Relaxed structures from a DFT study of a free-standing (011) film of 3 cation layers cut from monoclinic (P21/c) ZrO2; bare

They can include metastable forms, forms that only their symmetry keeps from distorting, and reference structures, such as a clean host or a free molecule. Many lattices were held, and may come from another functional. Learned potentials proposed many of the starting structures, and made any amorphous part.

A film (12 O and 6 Zr atoms), relaxed in r2SCAN+rVV10:
18
Lattice="5.1297 0 0 0.84 7.3948 0 0 0 19.6" pbc="T T F"
O 4.448 1.047 7.018
Zr 5.166 2.696 7.946
O 0.939 4.793 7.959
O 3.381 3.344 8.337
Zr 5.702 6.926 8.291
O 1.121 0.968 8.652
O 3.539 0.025 9.661
Zr 2.312 4.351 9.7
O 0.674 3.011 9.937
O 1.616 6.275 10.133
Zr 1.84 0.958 10.639
O 4.049 4.919 10.569
O 2.775 2.765 11.205
Zr 4.712 3.207 11.635
Zr 5.098 6.47 11.578
O 5.226 1.129 11.757
O 3.454 7.294 12.157
O 5.548 4.726 12.582
